Relaxed point defects in Cd5OS4 (I-4m2)

Each is one defect in a periodic cell, named by the atoms that it adds and removes. Nearby atoms may have rearranged, and its site needn't be the most stable one. Unless it was free, the lattice is the bulk crystal's, which may come from another functional.

One O vacancy (Cd45O8S36, charge +2), relaxed in r2SCAN:
89
Lattice="12.2795 0 0 0 12.2795 0 6.1398 6.1398 13.8151" pbc="T T T"
Cd 4.108 0.011 0.001
Cd 8.167 0.01 0
Cd 4.109 4.076 -0.001
Cd 8.17 4.076 0
Cd 12.28 4.114 0.02
Cd 12.279 12.254 0.023
S 4.105 2.043 1.499
S 8.177 2.042 1.499
S 12.275 2.044 1.479
S 4.124 6.141 1.457
S 8.163 6.14 1.463
S 12.282 6.15 1.522
S 4.123 10.223 1.457
S 8.162 10.224 1.46
S 12.28 10.215 1.521
Cd 2.034 2.046 2.924
Cd 10.241 2.043 2.93
Cd 2.107 6.168 2.932
Cd 10.181 6.162 2.938
Cd 2.105 10.205 2.931
Cd 10.179 10.204 2.935
Cd 6.14 2.042 2.988
Cd 6.14 6.163 2.976
Cd 6.14 10.203 2.973
S 2.091 4.077 4.445
S 6.147 4.103 4.44
S 2.089 12.292 4.442
S 6.145 12.259 4.439
S 10.204 12.29 4.447
S 10.208 4.074 4.452
S 2.049 8.185 4.483
S 6.147 8.183 4.488
S 10.246 8.182 4.484
Cd 12.291 4.734 5.523
Cd 12.289 11.635 5.52
Cd 4.132 4.148 5.921
Cd 8.163 4.148 5.921
Cd 4.13 12.224 5.92
Cd 8.161 12.225 5.921
Cd 4.107 8.185 5.953
Cd 8.188 8.186 5.953
Cd 12.287 8.189 5.966
O 4.199 14.325 6.795
O 8.084 14.325 6.796
O 4.102 6.143 6.907
O 8.185 6.143 6.905
O 4.103 10.229 6.904
O 8.185 10.229 6.905
O 12.282 6.246 7.015
O 12.282 10.13 7.018
Cd 6.142 14.328 7.845
Cd 6.145 6.148 7.86
Cd 10.182 6.174 7.888
Cd 14.386 6.175 7.89
Cd 6.145 10.226 7.86
Cd 10.181 10.209 7.89
Cd 14.387 10.206 7.889
Cd 9.59 14.333 8.292
Cd 14.969 14.334 8.288
S 6.135 8.187 9.331
S 6.136 12.287 9.327
S 6.133 16.368 9.329
S 10.215 8.19 9.37
S 14.335 8.19 9.373
S 10.242 12.252 9.363
S 14.303 12.251 9.36
S 10.239 16.412 9.367
S 14.301 16.413 9.365
Cd 8.159 8.184 10.839
Cd 12.273 8.186 10.826
Cd 16.393 8.185 10.842
Cd 8.156 12.221 10.876
Cd 16.392 12.222 10.873
Cd 12.273 12.293 10.885
Cd 8.151 16.431 10.877
Cd 12.269 16.359 10.887
Cd 16.391 16.43 10.876
S 12.276 6.149 12.314
S 12.279 10.225 12.313
S 8.173 14.325 12.287
S 12.28 14.325 12.335
S 16.384 14.324 12.287
S 8.181 6.165 12.355
S 16.374 6.164 12.356
S 8.182 10.207 12.353
S 16.375 10.209 12.354
Cd 6.139 14.32 13.81
Cd 10.21 14.321 13.787
Cd 14.35 14.32 13.792

One S vacancy (Cd45O9S35, charge +2), relaxed in r2SCAN:
89
Lattice="12.2795 0 0 0 12.2795 0 6.1398 6.1398 13.8151" pbc="T T T"
Cd 4.118 4.142 0.003
Cd 8.158 4.142 0.002
Cd 12.279 8.187 0.044
Cd 4.119 12.218 0.002
Cd 8.158 12.222 0.001
S 4.062 2.04 1.449
S 8.211 2.041 1.45
S 12.275 6.119 1.545
S 4.113 6.156 1.5
S 8.165 6.159 1.498
S 4.113 10.208 1.502
S 8.166 10.213 1.499
S 12.274 10.255 1.545
Cd 6.136 2.043 2.942
Cd 6.139 6.144 3.029
Cd 2.096 6.171 2.993
Cd 10.177 6.173 2.996
Cd 2.097 10.198 2.994
Cd 6.14 10.221 3.03
Cd 10.177 10.201 2.995
Cd 2.565 2.043 3.398
Cd 9.703 2.045 3.403
S 6.141 4.063 4.471
S 2.032 4.151 4.52
S 10.251 4.152 4.521
S 2.048 8.183 4.499
S 6.143 8.182 4.508
S 10.239 8.186 4.497
S 2.031 12.217 4.522
S 10.253 12.219 4.521
S 6.142 12.303 4.469
Cd 4.118 4.13 6.007
Cd 8.163 4.13 6.008
Cd 12.281 4.09 6.048
Cd 4.098 8.186 5.979
Cd 8.19 8.187 5.979
Cd 12.282 8.186 5.978
Cd 4.119 12.246 6.007
Cd 8.164 12.247 6.009
Cd 12.281 12.286 6.055
O 12.278 6.145 6.909
O 4.095 6.152 6.928
O 8.183 6.153 6.927
O 4.097 10.222 6.925
O 8.183 10.222 6.924
O 12.279 10.229 6.908
O 4.091 14.328 6.864
O 8.185 14.329 6.865
O 12.279 14.329 6.918
Cd 10.235 6.16 7.845
Cd 14.322 6.16 7.844
Cd 10.235 10.218 7.843
Cd 14.324 10.218 7.842
Cd 6.138 14.33 7.818
Cd 10.214 14.33 7.835
Cd 14.343 14.33 7.838
Cd 6.141 6.147 7.857
Cd 6.141 10.235 7.855
S 6.136 8.191 9.326
S 10.234 8.189 9.331
S 14.308 8.19 9.33
S 6.135 12.293 9.322
S 10.249 12.281 9.293
S 14.304 12.281 9.294
S 6.135 16.367 9.323
S 10.248 16.376 9.294
S 14.301 16.378 9.297
Cd 8.178 8.187 10.769
Cd 12.271 8.185 10.818
Cd 16.369 8.189 10.762
Cd 8.217 12.316 10.759
Cd 12.276 12.278 10.804
Cd 16.336 12.323 10.762
Cd 8.216 16.332 10.76
Cd 16.335 16.34 10.763
Cd 12.274 16.373 10.805
S 8.235 6.138 12.275
S 12.278 6.138 12.311
S 16.322 6.144 12.28
S 8.235 10.234 12.277
S 12.277 10.233 12.311
S 16.321 10.235 12.277
S 8.162 14.324 12.325
S 12.277 14.325 12.295
S 16.393 14.33 12.328
Cd 6.14 10.726 13.444
Cd 6.138 17.926 13.44
Cd 10.241 14.323 13.788
Cd 14.314 14.327 13.788

One Cd vacancy (Cd44O9S36, charge -2), relaxed in r2SCAN:
89
Lattice="12.2795 0 0 0 12.2795 0 6.1398 6.1398 13.8151" pbc="T T T"
Cd 4.108 0 0
Cd 8.168 0 -0.001
Cd 12.281 4.066 0.025
Cd 12.281 8.212 0.024
Cd 12.281 12.279 0.06
S 4.133 6.14 1.448
S 8.147 6.141 1.448
S 4.063 2.033 1.528
S 8.217 2.033 1.53
S 12.278 2.046 1.543
S 12.281 6.139 1.476
S 4.065 10.243 1.526
S 8.215 10.244 1.528
S 12.277 10.231 1.542
Cd 2.081 6.138 2.936
Cd 10.201 6.137 2.934
Cd 6.139 2.045 3
Cd 6.14 6.137 3.01
Cd 6.138 10.227 3.001
Cd 2.025 1.911 3.121
Cd 10.256 1.912 3.124
Cd 2.026 10.359 3.118
Cd 10.253 10.36 3.122
S 2.08 4.107 4.417
S 10.208 4.109 4.418
S 2.083 8.166 4.417
S 10.207 8.163 4.418
S 6.145 4.093 4.501
S 6.143 8.179 4.503
S 6.145 12.276 4.498
S 10.476 12.275 4.703
S 14.089 12.274 4.7
Cd 12.284 4.199 5.886
Cd 12.285 8.083 5.884
Cd 4.006 12.28 5.863
Cd 8.28 12.282 5.869
Cd 4.066 4.095 5.98
Cd 8.223 4.093 5.982
Cd 4.066 8.188 5.984
Cd 8.222 8.187 5.983
O 4.086 6.14 6.923
O 8.195 6.14 6.921
O 4.09 10.239 6.882
O 8.188 10.238 6.884
O 4.089 14.323 6.883
O 8.188 14.324 6.886
O 12.28 6.142 6.954
O 12.281 9.882 7.015
O 12.28 14.677 7.016
Cd 10.313 10.307 7.711
Cd 14.247 10.305 7.715
Cd 10.313 14.26 7.72
Cd 14.248 14.259 7.717
Cd 6.142 6.145 7.844
Cd 6.139 10.267 7.791
Cd 6.138 14.301 7.792
Cd 10.243 6.143 7.914
Cd 14.317 6.14 7.915
S 6.136 8.21 9.313
S 10.18 8.239 9.323
S 14.372 8.237 9.325
S 6.136 12.283 9.332
S 10.214 12.281 9.319
S 14.334 12.281 9.319
S 10.181 16.328 9.327
S 14.371 16.327 9.328
S 6.136 16.359 9.313
Cd 12.275 8.195 10.729
Cd 12.275 16.371 10.735
Cd 8.172 8.182 10.821
Cd 16.381 8.183 10.823
Cd 8.191 12.279 10.802
Cd 12.274 12.278 10.776
Cd 16.359 12.279 10.801
Cd 8.171 16.379 10.823
Cd 16.382 16.378 10.823
S 8.168 6.141 12.342
S 12.276 6.145 12.283
S 16.389 6.141 12.343
S 8.177 10.236 12.326
S 12.277 10.219 12.297
S 16.381 10.237 12.328
S 8.177 14.322 12.325
S 12.277 14.339 12.295
S 16.381 14.321 12.327
Cd 10.238 10.199 13.809
Cd 14.32 10.199 13.808
Cd 10.238 14.358 13.806
Cd 14.318 14.359 13.805

One Cd vacancy (Cd44O9S36, charge -1, atomic moments summing to 0.8 μB), relaxed in r2SCAN:
89
Lattice="12.2795 0 0 0 12.2795 0 6.1398 6.1398 13.8151" pbc="T T T"
Cd 4.102 0.002 0.004
Cd 8.179 0.002 0.002
Cd 4.094 4.062 -0.001
Cd 8.189 4.064 0
Cd 12.284 4.071 0.017
Cd 8.185 8.217 0.001
Cd 12.28 8.209 0.019
Cd 12.281 12.282 0.036
S 4.062 2.032 1.532
S 8.22 2.032 1.533
S 12.282 2.043 1.528
S 4.124 6.14 1.458
S 8.157 6.14 1.46
S 12.281 6.139 1.476
S 4.063 10.246 1.528
S 8.219 10.248 1.533
S 12.279 10.237 1.527
Cd 2.074 6.139 2.941
Cd 10.211 6.139 2.942
Cd 6.14 2.047 2.996
Cd 6.14 6.139 3.006
Cd 6.139 10.229 2.995
Cd 2.02 1.911 3.109
Cd 10.265 1.919 3.105
Cd 2.021 10.359 3.103
Cd 10.264 10.359 3.107
S 2.072 4.099 4.427
S 10.214 4.102 4.43
S 2.075 8.174 4.427
S 10.212 8.174 4.43
S 6.144 4.093 4.497
S 6.142 8.183 4.498
S 6.148 12.277 4.498
S 10.476 12.279 4.699
S 14.085 12.272 4.7
Cd 12.283 4.211 5.879
Cd 12.284 8.069 5.878
Cd 4.013 12.279 5.859
Cd 8.274 12.282 5.873
Cd 4.073 4.098 5.971
Cd 8.212 4.097 5.975
Cd 4.073 8.181 5.976
Cd 8.211 8.18 5.975
O 4.085 6.138 6.921
O 8.194 6.138 6.92
O 4.088 10.239 6.873
O 8.188 10.237 6.877
O 4.086 14.321 6.874
O 8.186 14.323 6.882
O 12.279 6.143 6.953
O 12.277 9.888 7.022
O 12.276 14.675 7.028
Cd 10.279 10.29 7.737
Cd 14.276 10.296 7.732
Cd 10.278 14.269 7.742
Cd 14.274 14.266 7.734
Cd 6.14 6.144 7.847
Cd 6.138 10.266 7.794
Cd 6.135 14.301 7.798
Cd 10.233 6.139 7.908
Cd 14.325 6.137 7.909
S 6.135 8.211 9.307
S 10.199 8.231 9.321
S 14.353 8.234 9.316
S 6.135 12.283 9.328
S 10.227 12.278 9.315
S 14.325 12.28 9.314
S 10.198 16.329 9.326
S 14.353 16.325 9.322
S 6.136 16.357 9.309
Cd 8.17 8.189 10.816
Cd 12.278 8.196 10.763
Cd 16.381 8.191 10.817
Cd 8.192 12.279 10.8
Cd 12.276 12.281 10.795
Cd 16.36 12.279 10.8
Cd 8.169 16.371 10.821
Cd 12.276 16.37 10.767
Cd 16.383 16.369 10.819
S 8.177 6.141 12.326
S 12.279 6.144 12.294
S 16.382 6.141 12.323
S 8.181 10.236 12.32
S 12.28 10.223 12.309
S 16.381 10.238 12.322
S 8.177 14.32 12.321
S 12.278 14.337 12.309
S 16.378 14.32 12.322
Cd 10.231 14.356 13.813

One interstitial O atom (Cd45O10S36, charge -2), loosely relaxed in r2SCAN:
91
Lattice="12.2795 0 0 0 12.2795 0 6.1398 6.1398 13.8151" pbc="T T T"
Cd 8.195 0.009 0
Cd 12.272 0.008 0
Cd 4.094 4.129 0.003
Cd 12.271 4.082 -0.001
Cd 4.095 12.239 0.005
S 8.105 6.119 1.446
S 12.354 6.117 1.447
S 8.105 10.25 1.447
S 12.355 10.25 1.446
S 4.097 2.044 1.452
S 8.191 2.045 1.492
S 12.279 2.044 1.492
S 4.093 6.161 1.535
S 4.093 10.207 1.533
Cd 10.229 6.031 2.825
Cd 10.229 10.326 2.828
Cd 2.066 2.043 2.976
Cd 6.127 2.043 2.977
Cd 10.236 2.039 3.006
Cd 2.039 10.213 3.05
Cd 2.039 6.152 3.051
Cd 6.143 6.151 3.052
Cd 6.141 10.214 3.051
S 10.24 8.175 3.953
S 10.236 4.087 4.442
S 10.235 12.273 4.443
S 2.049 4.066 4.477
S 6.145 4.066 4.479
S 2.049 12.299 4.476
S 6.144 12.299 4.478
S 6.186 8.182 4.551
S 14.286 8.182 4.551
Cd 8.385 8.188 5.835
Cd 12.089 8.186 5.842
Cd 4.096 4.104 5.97
Cd 8.219 4.115 5.993
Cd 12.254 4.117 5.991
Cd 4.097 8.187 5.977
Cd 4.096 12.274 5.97
Cd 8.216 12.262 5.994
Cd 12.255 12.26 5.994
O 4.094 6.142 6.917
O 8.124 6.078 6.904
O 12.347 6.078 6.907
O 10.235 8.195 6.905
O 4.094 10.234 6.914
O 8.12 10.3 6.905
O 12.35 10.299 6.908
O 4.091 14.329 6.906
O 8.186 14.329 6.897
O 12.279 14.329 6.894
Cd 6.162 6.171 7.818
Cd 14.308 6.171 7.822
Cd 6.159 10.211 7.818
Cd 14.31 10.209 7.821
Cd 6.147 14.329 7.841
Cd 10.234 14.332 7.833
Cd 14.316 14.33 7.841
Cd 10.232 6.345 7.976
Cd 10.234 10.044 7.973
S 10.23 4.144 9.259
S 10.229 12.242 9.259
S 6.113 12.282 9.335
S 14.35 12.283 9.335
S 6.115 16.377 9.334
S 14.348 16.376 9.336
S 6.13 8.191 9.368
S 14.323 8.19 9.37
S 10.225 8.194 9.857
Cd 16.368 8.184 10.811
Cd 8.199 12.276 10.76
Cd 12.262 12.275 10.756
Cd 16.372 12.293 10.839
Cd 8.202 16.381 10.762
Cd 12.26 16.381 10.76
Cd 16.373 16.354 10.838
Cd 8.073 8.188 10.986
Cd 12.376 8.187 10.981
S 16.373 6.14 12.323
S 16.372 10.229 12.323
S 8.21 14.327 12.275
S 12.255 14.326 12.274
S 8.167 6.064 12.366
S 12.299 6.065 12.365
S 8.166 10.313 12.365
S 12.297 10.312 12.363
S 16.374 14.323 12.362
Cd 14.333 10.222 13.813
Cd 6.182 14.321 13.808
Cd 10.235 14.322 13.812
Cd 14.287 14.324 13.806

One interstitial O atom (Cd45O10S36, charge -1, atomic moments summing to 0.8 μB), relaxed in r2SCAN:
91
Lattice="12.2795 0 0 0 12.2795 0 6.1398 6.1398 13.8151" pbc="T T T"
Cd 4.093 4.12 0.007
Cd 8.186 4.093 0.002
Cd 4.093 12.254 0.009
Cd 8.186 12.277 -0.001
S 4.098 2.046 1.465
S 8.188 2.044 1.489
S 12.282 2.044 1.489
S 8.148 6.134 1.476
S 12.316 6.132 1.474
S 4.094 6.157 1.521
S 4.093 10.214 1.519
S 8.145 10.235 1.472
S 12.317 10.237 1.47
Cd 10.233 6.056 2.916
Cd 10.232 10.322 2.904
Cd 2.061 2.041 2.979
Cd 6.133 2.041 2.982
Cd 10.236 2.044 2.994
Cd 2.043 6.143 3.028
Cd 6.143 6.143 3.032
Cd 2.042 10.224 3.026
Cd 6.141 10.223 3.029
S 10.221 8.192 4.173
S 2.055 4.072 4.473
S 6.14 4.072 4.476
S 10.235 4.079 4.473
S 2.032 8.183 4.518
S 6.152 8.183 4.522
S 2.054 12.292 4.474
S 6.142 12.291 4.476
S 10.235 12.291 4.474
Cd 8.258 8.19 5.918
Cd 12.202 8.189 5.905
Cd 4.096 4.098 5.966
Cd 8.194 4.1 5.984
Cd 12.28 4.098 5.978
Cd 4.092 8.188 5.986
Cd 4.096 12.28 5.966
Cd 8.195 12.271 5.988
Cd 12.279 12.273 5.983
O 4.09 6.138 6.91
O 8.129 6.083 6.905
O 12.338 6.081 6.9
O 10.237 8.19 6.903
O 4.091 10.238 6.909
O 8.128 10.291 6.913
O 12.339 10.291 6.906
O 4.092 14.329 6.906
O 8.184 14.327 6.904
O 12.284 14.327 6.902
Cd 6.145 6.149 7.827
Cd 14.317 6.149 7.83
Cd 6.143 10.235 7.83
Cd 14.319 10.232 7.831
Cd 6.142 14.33 7.844
Cd 10.235 14.326 7.825
Cd 14.323 14.33 7.847
Cd 10.236 6.212 7.892
Cd 10.237 10.154 7.904
S 6.127 8.191 9.338
S 14.34 8.191 9.341
S 6.117 12.288 9.339
S 10.227 12.264 9.291
S 14.339 12.286 9.337
S 6.12 16.374 9.336
S 10.229 16.386 9.292
S 14.34 16.375 9.338
S 10.243 8.175 9.637
Cd 16.375 8.183 10.819
Cd 8.187 12.279 10.783
Cd 12.269 12.277 10.78
Cd 16.368 12.288 10.835
Cd 8.189 16.38 10.784
Cd 12.269 16.377 10.781
Cd 16.371 16.36 10.832
Cd 8.106 8.191 10.895
Cd 12.371 8.189 10.908
S 8.182 6.107 12.337
S 12.283 6.102 12.34
S 16.372 6.137 12.324
S 16.371 10.231 12.324
S 8.181 10.273 12.337
S 12.285 10.275 12.341
S 8.203 14.328 12.291
S 12.26 14.326 12.289
S 16.371 14.325 12.348
Cd 6.141 6.141 13.811
Cd 6.139 10.231 13.813
Cd 6.165 14.321 13.804
Cd 10.234 14.324 13.813
Cd 14.298 14.322 13.805

One interstitial S atom (Cd45O9S37, charge -2), relaxed in r2SCAN:
91
Lattice="12.2795 0 0 0 12.2795 0 6.1398 6.1398 13.8151" pbc="T T T"
Cd 4.15 4.124 0.026
Cd 4.006 8.181 0.047
Cd 4.141 12.256 0.026
Cd 8.178 8.186 0.373
S 8.355 5.805 1.265
S 8.36 10.574 1.253
S 12.28 2.039 1.415
S 4.09 2.049 1.478
S 8.154 2.048 1.451
S 4.112 6.133 1.542
S 12.332 6.126 1.459
S 4.109 10.239 1.532
S 12.327 10.233 1.464
Cd 2.019 2.037 2.945
Cd 10.221 2.035 2.906
Cd 6.268 6.062 2.908
Cd 10.21 6.142 2.919
Cd 10.201 10.215 2.923
Cd 6.27 10.32 2.885
Cd 6.131 2.047 2.996
Cd 2.047 6.097 3.014
Cd 2.048 10.256 3.011
S 7.448 8.192 3.106
S 10.239 4.066 4.406
S 2.049 8.178 4.441
S 10.53 8.178 4.41
S 10.238 12.288 4.411
S 2.053 4.045 4.469
S 6.095 4.098 4.481
S 2.055 12.307 4.468
S 6.095 12.27 4.475
Cd 8.376 8.184 5.688
S 5.915 8.17 5.85
Cd 8.194 4.096 5.918
Cd 12.256 4.097 5.9
Cd 8.19 12.283 5.917
Cd 12.259 12.277 5.9
Cd 4.068 4.131 6.038
Cd 4.072 12.249 6.036
Cd 12.385 8.183 6.085
Cd 3.568 8.183 6.414
O 8.321 6.098 6.799
O 8.316 10.273 6.789
O 12.261 6.101 6.932
O 12.265 10.27 6.928
O 4.074 14.329 6.915
O 8.197 14.328 6.868
O 12.271 14.326 6.86
O 3.848 6.009 7.113
O 3.861 10.363 7.103
Cd 6.155 6.328 7.648
Cd 6.157 10.041 7.638
Cd 10.214 10.275 7.837
Cd 6.149 14.33 7.829
Cd 10.229 14.331 7.816
Cd 14.3 14.329 7.807
Cd 10.214 6.107 7.852
Cd 14.163 5.952 8.066
Cd 14.173 10.427 8.051
S 6.145 4.193 9.179
S 6.147 12.185 9.173
S 10.238 8.195 9.283
S 14.328 8.194 9.278
S 6.344 8.191 9.412
S 10.271 12.316 9.356
S 10.272 16.342 9.362
S 14.282 12.433 9.497
S 14.274 16.222 9.503
Cd 16.485 8.189 10.612
Cd 12.257 8.189 10.736
Cd 8.143 12.275 10.725
Cd 8.144 16.382 10.727
Cd 16.463 12.353 10.789
Cd 16.457 16.3 10.788
Cd 8.304 8.191 10.931
Cd 12.233 12.375 10.959
Cd 12.229 16.271 10.972
S 16.492 6.175 12.139
S 16.495 10.199 12.143
S 8.253 6.084 12.326
S 12.26 6.176 12.259
S 12.267 10.198 12.26
S 8.26 10.295 12.327
S 8.172 14.327 12.252
S 16.338 14.326 12.37
S 12.295 14.319 12.544
Cd 14.428 6.347 13.537
Cd 14.433 10.036 13.545
Cd 6.163 10.246 13.758
Cd 6.141 14.321 13.785
Cd 6.155 18.388 13.758

One interstitial Cd atom (Cd46O9S36, charge +2), relaxed in r2SCAN:
91
Lattice="12.2795 0 0 0 12.2795 0 6.1398 6.1398 13.8151" pbc="T T T"
Cd 8.184 0.026 0.031
Cd 4.104 4.093 0.014
Cd 12.268 4.091 0.012
Cd 8.183 8.154 0.027
S 3.914 10.232 1.319
S 12.456 10.229 1.315
S 4.115 2.041 1.521
S 12.261 2.04 1.518
S 8.187 2.063 1.51
S 4.115 6.141 1.523
S 8.187 6.117 1.508
S 12.262 6.139 1.52
S 8.184 10.228 1.605
Cd 5.827 10.234 2.777
Cd 10.544 10.227 2.771
Cd 2.047 2.052 2.979
Cd 6.157 2.055 3.005
Cd 10.218 2.051 3
Cd 2.047 6.125 2.983
Cd 6.159 6.125 3.006
Cd 10.219 6.12 3.001
Cd 2.043 10.229 3.041
S 2.054 4.087 4.475
S 6.164 4.089 4.512
S 10.218 4.086 4.508
S 2.051 8.169 4.478
S 10.148 8.248 4.48
S 6.235 8.252 4.486
Cd 8.188 10.226 4.453
S 6.233 12.205 4.486
S 10.148 12.202 4.48
S 2.05 12.288 4.478
Cd 4.09 4.094 5.945
Cd 12.295 4.093 5.938
Cd 8.192 4.094 6.004
Cd 4.104 8.174 5.955
Cd 12.276 8.176 5.952
Cd 4.103 12.291 5.955
Cd 12.275 12.288 5.953
Cd 8.193 7.913 6.234
Cd 8.191 12.546 6.233
O 8.184 10.233 6.725
O 4.083 10.232 6.836
O 12.283 10.231 6.839
O 4.095 6.144 6.881
O 12.28 6.144 6.876
O 4.095 14.322 6.88
O 12.279 14.321 6.875
O 8.189 6.003 7.124
O 8.189 14.46 7.119
Cd 14.326 6.145 7.83
Cd 6.1 10.237 7.775
Cd 10.267 10.236 7.778
Cd 14.324 10.236 7.807
Cd 14.325 14.329 7.829
Cd 6.046 6.084 7.958
Cd 10.335 6.081 7.958
Cd 6.047 14.388 7.958
Cd 10.332 14.387 7.957
S 6.142 8.223 9.276
S 10.215 8.22 9.274
S 14.318 8.198 9.292
S 6.144 12.25 9.276
S 10.213 12.25 9.275
S 14.317 12.275 9.291
S 14.317 16.377 9.299
S 6.096 16.375 9.446
S 10.269 16.373 9.445
Cd 8.179 8.234 10.786
Cd 12.275 8.198 10.789
Cd 16.361 8.199 10.791
Cd 8.178 12.229 10.789
Cd 12.275 12.263 10.788
Cd 16.361 12.262 10.788
Cd 8.183 16.373 10.86
Cd 12.342 16.37 10.879
Cd 16.298 16.369 10.873
S 8.182 6.191 12.263
S 12.307 6.164 12.324
S 16.339 6.162 12.322
S 8.184 10.23 12.338
S 12.267 10.231 12.302
S 16.382 10.231 12.303
S 8.182 14.275 12.262
S 12.306 14.295 12.322
S 16.34 14.296 12.32
Cd 6.145 6.225 13.738
Cd 10.22 6.227 13.738
Cd 6.146 14.233 13.737
Cd 10.219 14.236 13.739
Cd 14.324 10.23 13.778

O in place of one Cd atom (Cd44O10S36, charge -2), loosely relaxed in r2SCAN:
90
Lattice="12.2795 0 0 0 12.2795 0 6.1398 6.1398 13.8151" pbc="T T T"
Cd 0.057 12.271 0.024
S 4.173 6.133 1.426
S 4.109 2.026 1.52
S 8.248 2.035 1.521
S 12.36 2.046 1.502
S 8.182 6.139 1.451
S 12.298 6.128 1.478
S 4.125 10.238 1.515
S 8.262 10.243 1.521
S 12.369 10.216 1.502
Cd 2.123 6.125 2.904
Cd 10.223 6.137 2.946
Cd 6.183 2.049 3.012
Cd 10.356 2.096 3.037
Cd 6.166 6.137 3.006
Cd 6.199 10.223 3.009
Cd 10.37 10.182 3.045
Cd 2.084 1.898 3.121
Cd 2.101 10.356 3.114
S 2.1 4.106 4.388
S 2.107 8.15 4.383
S 9.904 12.279 4.372
S 6.172 4.1 4.501
S 10.231 4.141 4.481
S 10.231 8.132 4.481
S 6.175 8.172 4.501
S 6.042 12.274 4.485
S 13.99 12.264 4.673
Cd 12.342 4.229 5.911
Cd 12.348 8.043 5.903
Cd 3.919 12.281 5.853
Cd 4.076 4.1 5.955
Cd 8.219 4.096 6.036
Cd 4.079 8.177 5.956
Cd 8.219 8.183 6.039
O 10.326 12.282 5.992
Cd 7.933 12.284 6.181
O 4.105 6.138 6.916
O 4.079 10.229 6.866
O 8.12 10.206 6.941
O 4.079 14.328 6.871
O 8.119 14.357 6.949
O 8.207 6.139 6.956
O 12.327 6.14 7
O 12.353 9.868 6.969
O 12.35 14.691 6.989
Cd 10.375 10.446 7.529
Cd 10.372 14.114 7.552
Cd 14.272 10.296 7.74
Cd 14.274 14.27 7.754
Cd 6.147 6.143 7.853
Cd 6.07 10.201 7.856
Cd 6.068 14.363 7.866
Cd 10.273 6.14 7.965
Cd 14.364 6.143 7.957
S 10.208 8.316 9.22
S 10.212 16.247 9.229
S 6.163 12.279 9.324
S 10.271 12.271 9.34
S 14.374 12.279 9.333
S 6.143 8.172 9.369
S 14.397 8.239 9.353
S 14.403 16.33 9.359
S 6.146 16.395 9.372
Cd 12.253 8.207 10.689
Cd 12.26 16.359 10.695
Cd 8.255 8.186 10.774
Cd 8.245 12.272 10.773
Cd 12.308 12.28 10.79
Cd 16.393 12.282 10.812
Cd 8.257 16.367 10.779
Cd 16.387 8.178 10.863
Cd 16.393 16.389 10.871
S 12.287 6.144 12.244
S 8.223 6.138 12.301
S 8.213 10.228 12.303
S 12.304 10.207 12.292
S 16.407 10.245 12.341
S 8.221 14.318 12.299
S 16.418 14.316 12.342
S 12.315 14.352 12.291
S 16.403 6.146 12.384
Cd 10.279 6.134 13.804
Cd 14.296 6.139 13.806
Cd 6.189 10.216 13.81
Cd 10.263 10.187 13.795
Cd 14.334 10.198 13.803
Cd 6.201 14.32 13.813
Cd 10.273 14.355 13.79
Cd 14.345 14.36 13.804

O in place of one Cd atom (Cd44O10S36, charge -4), loosely relaxed in r2SCAN:
90
Lattice="12.2795 0 0 0 12.2795 0 6.1398 6.1398 13.8151" pbc="T T T"
Cd 12.277 3.988 0.144
Cd 12.282 8.281 0.14
S 4.213 6.133 1.374
S 8.064 6.14 1.375
S 4.102 2.033 1.469
S 8.169 2.044 1.471
S 12.275 6.136 1.483
S 4.114 10.223 1.465
S 8.173 10.234 1.473
S 12.275 1.954 1.593
S 12.282 10.314 1.591
Cd 2.159 6.132 2.831
Cd 10.113 6.14 2.837
Cd 6.135 2.077 3.024
Cd 6.141 10.187 3.028
Cd 2.082 1.897 3.094
Cd 10.187 1.913 3.093
Cd 6.139 6.133 3.074
Cd 2.097 10.356 3.084
Cd 10.195 10.367 3.092
S 2.158 4.118 4.317
S 10.131 4.129 4.327
S 2.155 8.142 4.322
S 10.131 8.15 4.326
S 6.144 12.272 4.459
S 6.142 4.093 4.567
S 6.14 8.171 4.569
S 10.414 12.279 4.666
S 14.151 12.262 4.665
Cd 12.289 4.33 5.645
Cd 12.284 7.962 5.65
Cd 4.045 12.281 5.928
Cd 8.242 12.282 5.94
Cd 4.01 4.046 6.074
Cd 8.273 4.045 6.082
Cd 4.008 8.235 6.078
Cd 8.272 8.231 6.079
O 4.066 6.139 6.925
O 8.212 6.139 6.93
O 12.284 6.145 6.892
O 4.084 10.269 6.91
O 8.197 10.265 6.913
O 4.076 14.291 6.912
O 8.19 14.294 6.913
O 12.278 9.583 6.953
O 12.295 15.006 6.971
Cd 10.574 10.622 7.676
Cd 13.975 10.636 7.666
Cd 10.595 13.946 7.677
Cd 13.997 13.961 7.693
Cd 6.138 6.146 7.807
Cd 6.139 10.287 7.811
Cd 6.137 14.286 7.812
Cd 10.297 6.14 7.947
Cd 14.27 6.147 7.95
O 12.274 12.292 7.901
S 10.178 8.311 9.224
S 14.375 8.32 9.221
S 10.18 16.252 9.227
S 14.379 16.263 9.237
S 6.134 8.2 9.314
S 6.137 16.372 9.315
S 6.127 12.287 9.374
S 9.811 12.286 9.499
S 14.727 12.28 9.509
Cd 12.267 12.288 10.202
Cd 12.279 8.227 10.623
Cd 12.276 16.347 10.63
Cd 8.225 8.199 10.754
Cd 16.323 8.208 10.756
Cd 8.228 16.356 10.756
Cd 16.334 16.364 10.763
Cd 7.972 12.273 11.068
Cd 16.569 12.281 11.078
S 12.274 10.306 12.116
S 12.281 14.26 12.113
S 12.278 6.146 12.187
S 8.186 6.138 12.294
S 16.367 6.147 12.297
S 8.133 10.141 12.425
S 16.417 10.146 12.429
S 8.139 14.409 12.422
S 16.42 14.417 12.428
Cd 10.328 10.194 13.705
Cd 14.223 10.204 13.703
Cd 10.334 14.343 13.699
Cd 14.226 14.357 13.705
Cd 6.138 6.134 13.794
Cd 10.277 6.128 13.758
Cd 14.278 6.139 13.763
